Relaxed point defects in SrAl6 (P42/mnm)

Each is one defect in a periodic cell, named by the atoms that it adds and removes. Nearby atoms may have rearranged, and its site needn't be the most stable one. Unless it was free, the lattice is the bulk crystal's, which may come from another functional.

One interstitial H atom (Al12HSr2), relaxed in PBEsol with the lattice free:
15
Lattice="0 0 4.292 8.0784 0.022 0 0.0219 8.1681 0" pbc="T T T"
Al 4.808 1.321 0.05
Al 2.341 2.342 0.05
Al 6.855 3.376 0.05
Al 1.297 4.785 0.05
Al 5.852 5.866 0.05
Al 3.414 7.01 0.05
Sr 0.086 8.145 0.05
Al 2.886 0.764 2.196
Al 6.395 1.788 2.196
Al 0.77 2.779 2.196
Sr 4.09 4.103 2.196
Al 7.41 5.281 2.196
Al 1.877 6.419 2.196
H 0.191 6.989 2.196
Al 5.36 7.493 2.196
